Relaxed structures from a DFT study of the Al vacancy on Al/Zr-terminated L12 Zr3Al(100)

They can include metastable forms and reference structures, such as a clean host or a free molecule. Learned potentials proposed many of the starting structures, and made any amorphous part.

The clean face (3 Al and 7 Zr atoms), relaxed in r2SCAN with the first 4 atoms held:
10
Lattice="4.3774 0 0 0 4.3774 0 0 0 24" pbc="T T F"
Al 0 0 6.5
Zr 2.189 2.189 6.5
Zr 2.189 0 8.689
Zr 0 2.189 8.689
Al 0 0 10.921
Zr 2.189 2.189 10.912
Zr 2.189 0 13.155
Zr 0 2.189 13.155
Al 2.189 2.189 15.166
Zr 0 0 15.363

A slab (24 Al and 56 Zr atoms), relaxed in r2SCAN with the first 32 atoms held:
80
Lattice="8.7549 -8.7549 0 8.7549 8.7549 0 0 0 24" pbc="T T F"
Zr 6.566 -6.566 6.5
Al 4.377 -4.377 6.5
Al 8.755 -4.377 6.5
Zr 2.189 -2.189 6.5
Zr 6.566 -2.189 6.5
Zr 10.944 -2.189 6.5
Al 0 0 6.5
Al 4.377 0 6.5
Al 8.755 0 6.5
Al 13.132 0 6.5
Zr 2.189 2.189 6.5
Zr 6.566 2.189 6.5
Zr 10.944 2.189 6.5
Al 4.377 4.377 6.5
Al 8.755 4.377 6.5
Zr 6.566 6.566 6.5
Zr 8.755 -6.566 8.689
Zr 6.566 -4.377 8.689
Zr 10.944 -4.377 8.689
Zr 4.377 -2.189 8.689
Zr 8.755 -2.189 8.689
Zr 13.132 -2.189 8.689
Zr 2.189 0 8.689
Zr 6.566 0 8.689
Zr 10.944 0 8.689
Zr 15.321 0 8.689
Zr 4.377 2.189 8.689
Zr 8.755 2.189 8.689
Zr 13.132 2.189 8.689
Zr 6.566 4.377 8.689
Zr 10.944 4.377 8.689
Zr 8.755 6.566 8.689
Zr 6.566 -6.566 10.908
Al 4.377 -4.377 10.914
Al 8.755 -4.377 10.914
Zr 2.189 -2.189 10.908
Zr 6.566 -2.189 10.908
Zr 10.944 -2.189 10.908
Al 0 0 10.914
Al 4.377 0 10.914
Al 8.755 0 10.914
Al 13.132 0 10.914
Zr 2.189 2.189 10.908
Zr 6.566 2.189 10.908
Zr 10.944 2.189 10.908
Al 4.377 4.377 10.914
Al 8.755 4.377 10.914
Zr 6.566 6.566 10.908
Zr 8.755 -6.566 13.152
Zr 6.566 -4.377 13.152
Zr 10.944 -4.377 13.152
Zr 4.377 -2.189 13.152
Zr 8.755 -2.189 13.152
Zr 13.132 -2.189 13.152
Zr 2.189 0 13.152
Zr 6.566 0 13.152
Zr 10.944 0 13.152
Zr 15.321 0 13.152
Zr 4.377 2.189 13.152
Zr 8.755 2.189 13.152
Zr 13.132 2.189 13.152
Zr 6.566 4.377 13.152
Zr 10.944 4.377 13.152
Zr 8.755 6.566 13.152
Al 6.566 -6.566 15.167
Al 2.189 -2.189 15.167
Al 6.566 -2.189 15.167
Al 10.944 -2.189 15.167
Al 2.189 2.189 15.167
Al 6.566 2.189 15.167
Al 10.944 2.189 15.167
Al 6.566 6.566 15.167
Zr 4.377 -4.377 15.36
Zr 8.755 -4.377 15.36
Zr 0 0 15.36
Zr 4.377 0 15.36
Zr 8.755 0 15.36
Zr 13.132 0 15.36
Zr 4.377 4.377 15.36
Zr 8.755 4.377 15.36

A slab (23 Al and 56 Zr atoms), relaxed in r2SCAN with the first 32 atoms held:
79
Lattice="8.7549 -8.7549 0 8.7549 8.7549 0 0 0 24" pbc="T T F"
Zr 6.566 -6.566 6.5
Al 4.377 -4.377 6.5
Al 8.755 -4.377 6.5
Zr 2.189 -2.189 6.5
Zr 6.566 -2.189 6.5
Zr 10.944 -2.189 6.5
Al 0 0 6.5
Al 4.377 0 6.5
Al 8.755 0 6.5
Al 13.132 0 6.5
Zr 2.189 2.189 6.5
Zr 6.566 2.189 6.5
Zr 10.944 2.189 6.5
Al 4.377 4.377 6.5
Al 8.755 4.377 6.5
Zr 6.566 6.566 6.5
Zr 8.755 -6.566 8.689
Zr 6.566 -4.377 8.689
Zr 10.944 -4.377 8.689
Zr 4.377 -2.189 8.689
Zr 8.755 -2.189 8.689
Zr 13.132 -2.189 8.689
Zr 2.189 0 8.689
Zr 6.566 0 8.689
Zr 10.944 0 8.689
Zr 15.321 0 8.689
Zr 4.377 2.189 8.689
Zr 8.755 2.189 8.689
Zr 13.132 2.189 8.689
Zr 6.566 4.377 8.689
Zr 10.944 4.377 8.689
Zr 8.755 6.566 8.689
Zr 6.566 -6.566 10.894
Al 4.368 -4.368 10.924
Al 8.758 -4.375 10.907
Al 13.13 -4.375 10.907
Zr 2.189 -2.189 10.911
Zr 6.547 -2.189 10.913
Zr 10.944 -2.189 10.916
Al 0.009 -0.009 10.924
Al 4.368 -0.009 10.924
Al 8.758 -0.003 10.907
Al 13.13 -0.003 10.907
Zr 2.189 2.17 10.913
Zr 6.566 2.189 10.894
Zr 10.944 2.208 10.913
Al 8.764 4.387 10.924
Zr 6.585 6.566 10.913
Zr 8.756 -6.566 13.121
Zr 6.567 -4.376 13.121
Zr 6.567 -0.001 13.121
Zr 15.321 -0.001 13.121
Zr 4.376 2.189 13.121
Zr 8.756 2.189 13.121
Zr 13.131 2.189 13.121
Zr 6.566 4.379 13.121
Zr 10.944 -4.38 13.161
Zr 4.37 -2.189 13.165
Zr 8.752 -2.189 13.161
Zr 13.135 -2.189 13.161
Zr 2.189 -0.008 13.166
Zr 10.944 0.003 13.161
Zr 10.944 4.386 13.165
Zr 8.763 6.566 13.165
Al 6.566 -6.566 15.145
Al 6.566 2.189 15.145
Al 6.527 -2.189 15.157
Al 10.944 -2.189 15.156
Al 2.189 2.15 15.157
Al 10.944 2.228 15.158
Al 6.605 6.566 15.158
Zr 8.64 -8.641 15.335
Zr 4.492 -4.492 15.334
Zr 8.73 -4.403 15.338
Zr 8.729 0.025 15.338
Zr 13.158 0.025 15.338
Zr 4.492 0.114 15.334
Zr 8.641 4.263 15.335
Zr 4.403 4.352 15.338

A slab (23 Al and 56 Zr atoms), relaxed in r2SCAN with the first 32 atoms held:
79
Lattice="8.7549 -8.7549 0 8.7549 8.7549 0 0 0 24" pbc="T T F"
Zr 6.566 -6.566 6.5
Al 4.377 -4.377 6.5
Al 8.755 -4.377 6.5
Zr 2.189 -2.189 6.5
Zr 6.566 -2.189 6.5
Zr 10.944 -2.189 6.5
Al 0 0 6.5
Al 4.377 0 6.5
Al 8.755 0 6.5
Al 13.132 0 6.5
Zr 2.189 2.189 6.5
Zr 6.566 2.189 6.5
Zr 10.944 2.189 6.5
Al 4.377 4.377 6.5
Al 8.755 4.377 6.5
Zr 6.566 6.566 6.5
Zr 8.755 -6.566 8.689
Zr 6.566 -4.377 8.689
Zr 10.944 -4.377 8.689
Zr 4.377 -2.189 8.689
Zr 8.755 -2.189 8.689
Zr 13.132 -2.189 8.689
Zr 2.189 0 8.689
Zr 6.566 0 8.689
Zr 10.944 0 8.689
Zr 15.321 0 8.689
Zr 4.377 2.189 8.689
Zr 8.755 2.189 8.689
Zr 13.132 2.189 8.689
Zr 6.566 4.377 8.689
Zr 10.944 4.377 8.689
Zr 8.755 6.566 8.689
Zr 10.953 -6.554 10.912
Al 4.375 -4.376 10.905
Al 8.76 -4.372 10.913
Zr 6.578 -2.179 10.912
Zr 10.933 -2.199 10.91
Al 0.001 -0.002 10.905
Al 8.749 0.003 10.921
Al 13.125 -0.007 10.897
Zr 6.577 2.199 10.944
Zr 10.933 2.189 10.903
Zr 15.318 2.186 10.891
Al 4.381 4.371 10.922
Al 8.758 4.381 10.932
Zr 6.567 6.555 10.903
Zr 10.939 6.561 10.926
Al 4.389 0.012 10.957
Zr 8.73 -6.563 13.118
Zr 6.569 -4.401 13.117
Zr 4.401 -2.212 13.079
Zr 13.122 -2.197 13.14
Zr 2.166 0.024 13.08
Zr 6.605 0.006 13.136
Zr 10.936 -0.011 13.14
Zr 15.301 -0.008 13.122
Zr 4.383 2.227 13.136
Zr 13.124 2.169 13.121
Zr 10.948 -4.388 13.165
Zr 8.744 -2.183 13.165
Zr 8.781 2.191 13.165
Zr 6.57 4.404 13.165
Zr 10.965 4.394 13.15
Zr 8.772 6.589 13.152
Al 6.522 -2.231 15.11
Al 2.147 2.145 15.11
Al 6.615 2.238 15.096
Al 10.938 -2.194 15.189
Al 15.328 -2.173 15.17
Al 10.96 2.194 15.169
Al 15.314 2.183 15.173
Zr 2.384 -1.995 15.271
Zr 17.393 0.067 15.331
Zr 13.196 4.264 15.329
Zr 8.718 -4.415 15.364
Zr 13.126 -4.295 15.364
Zr 8.837 -0.006 15.365
Zr 13.127 -0.006 15.358
Zr 8.822 4.442 15.369

A slab (23 Al and 56 Zr atoms), relaxed in r2SCAN with the first 32 atoms held:
79
Lattice="8.7549 -8.7549 0 8.7549 8.7549 0 0 0 24" pbc="T T F"
Zr 6.566 -6.566 6.5
Al 4.377 -4.377 6.5
Al 8.755 -4.377 6.5
Zr 2.189 -2.189 6.5
Zr 6.566 -2.189 6.5
Zr 10.944 -2.189 6.5
Al 0 0 6.5
Al 4.377 0 6.5
Al 8.755 0 6.5
Al 13.132 0 6.5
Zr 2.189 2.189 6.5
Zr 6.566 2.189 6.5
Zr 10.944 2.189 6.5
Al 4.377 4.377 6.5
Al 8.755 4.377 6.5
Zr 6.566 6.566 6.5
Zr 8.755 -6.566 8.689
Zr 6.566 -4.377 8.689
Zr 10.944 -4.377 8.689
Zr 4.377 -2.189 8.689
Zr 8.755 -2.189 8.689
Zr 13.132 -2.189 8.689
Zr 2.189 0 8.689
Zr 6.566 0 8.689
Zr 10.944 0 8.689
Zr 15.321 0 8.689
Zr 4.377 2.189 8.689
Zr 8.755 2.189 8.689
Zr 13.132 2.189 8.689
Zr 6.566 4.377 8.689
Zr 10.944 4.377 8.689
Zr 8.755 6.566 8.689
Zr 6.553 -6.546 10.91
Al 4.385 -4.357 10.941
Al 8.746 -4.372 10.919
Al 13.131 -4.369 10.883
Zr 6.57 -2.187 10.925
Zr 10.918 -2.195 10.906
Al 4.394 -0.012 10.923
Al 8.754 -0.01 10.914
Al 13.127 -0.006 10.897
Zr 2.189 2.188 10.885
Zr 6.579 2.175 10.908
Zr 10.941 2.196 10.898
Al 8.764 4.383 10.922
Zr 6.562 6.562 10.899
Al 8.75 8.75 10.908
Zr 2.207 -2.187 10.962
Zr 4.379 2.245 13.026
Zr 8.757 -6.574 13.113
Zr 6.558 -4.397 13.144
Zr 10.947 -4.403 13.126
Zr 13.121 -2.208 13.143
Zr 2.194 -0.002 13.097
Zr 6.615 0.001 13.106
Zr 10.94 -0.016 13.111
Zr 15.284 -0.001 13.137
Zr 8.762 2.177 13.134
Zr 13.114 2.175 13.122
Zr 6.55 4.374 13.149
Zr 8.723 6.574 13.139
Zr 8.754 -2.209 13.155
Zr 10.969 4.404 13.161
Zr 4.445 -2.167 13.259
Al 4.369 0.232 15.105
Al 2.207 2.12 15.111
Al 6.532 2.157 15.093
Al 6.558 -6.543 15.17
Al 10.907 -2.208 15.163
Al 10.939 2.179 15.157
Al 6.566 6.564 15.167
Zr 13.114 -4.372 15.342
Zr 2.218 -2.074 15.293
Zr 13.102 -0.001 15.34
Zr 8.922 0.073 15.346
Zr 17.391 0.071 15.343
Zr 8.881 -4.55 15.353
Zr 13.091 4.171 15.372
Zr 8.719 4.326 15.368

A slab (23 Al and 56 Zr atoms), relaxed in r2SCAN with the first 32 atoms held:
79
Lattice="8.7549 -8.7549 0 8.7549 8.7549 0 0 0 24" pbc="T T F"
Zr 6.566 -6.566 6.5
Al 4.377 -4.377 6.5
Al 8.755 -4.377 6.5
Zr 2.189 -2.189 6.5
Zr 6.566 -2.189 6.5
Zr 10.944 -2.189 6.5
Al 0 0 6.5
Al 4.377 0 6.5
Al 8.755 0 6.5
Al 13.132 0 6.5
Zr 2.189 2.189 6.5
Zr 6.566 2.189 6.5
Zr 10.944 2.189 6.5
Al 4.377 4.377 6.5
Al 8.755 4.377 6.5
Zr 6.566 6.566 6.5
Zr 8.755 -6.566 8.689
Zr 6.566 -4.377 8.689
Zr 10.944 -4.377 8.689
Zr 4.377 -2.189 8.689
Zr 8.755 -2.189 8.689
Zr 13.132 -2.189 8.689
Zr 2.189 0 8.689
Zr 6.566 0 8.689
Zr 10.944 0 8.689
Zr 15.321 0 8.689
Zr 4.377 2.189 8.689
Zr 8.755 2.189 8.689
Zr 13.132 2.189 8.689
Zr 6.566 4.377 8.689
Zr 10.944 4.377 8.689
Zr 8.755 6.566 8.689
Zr 10.934 -6.567 10.884
Al 8.755 -4.382 10.919
Zr 6.601 -2.196 10.932
Zr 10.944 -2.19 10.897
Al 4.378 -0.011 10.899
Al 8.779 -0.004 10.909
Al 13.132 0.01 10.915
Al 17.486 -0.004 10.909
Zr 6.576 2.188 10.884
Zr 10.954 2.195 10.93
Zr 15.311 2.195 10.93
Al 4.377 4.378 10.877
Al 8.755 4.373 10.919
Zr 6.565 6.565 10.897
Zr 10.91 6.559 10.932
Al 4.378 -4.368 10.959
Zr 4.378 2.205 13.032
Zr 6.597 -4.364 13.145
Zr 10.98 -4.406 13.138
Zr 8.789 -2.225 13.14
Zr 13.132 -2.194 13.124
Zr 4.378 -2.113 13.142
Zr 2.126 -0.004 13.081
Zr 6.629 -0.004 13.082
Zr 13.132 2.17 13.142
Zr 6.53 4.35 13.138
Zr 10.913 4.392 13.145
Zr 8.722 6.53 13.14
Zr 8.773 -6.569 13.158
Zr 10.963 0.003 13.157
Zr 15.301 0.003 13.156
Zr 8.737 2.187 13.158
Al 6.591 -6.529 15.121
Al 4.378 0.099 15.083
Al 2.25 2.091 15.112
Al 6.505 2.092 15.111
Al 10.918 2.226 15.121
Al 10.955 -2.207 15.184
Al 6.555 6.548 15.183
Zr 2.312 -2.152 15.261
Zr 6.443 -2.154 15.26
Zr 8.889 -4.438 15.351
Zr 13.132 -4.339 15.356
Zr 13.132 -0.106 15.355
Zr 8.803 -0.032 15.358
Zr 17.461 -0.031 15.358
Zr 8.621 4.318 15.351
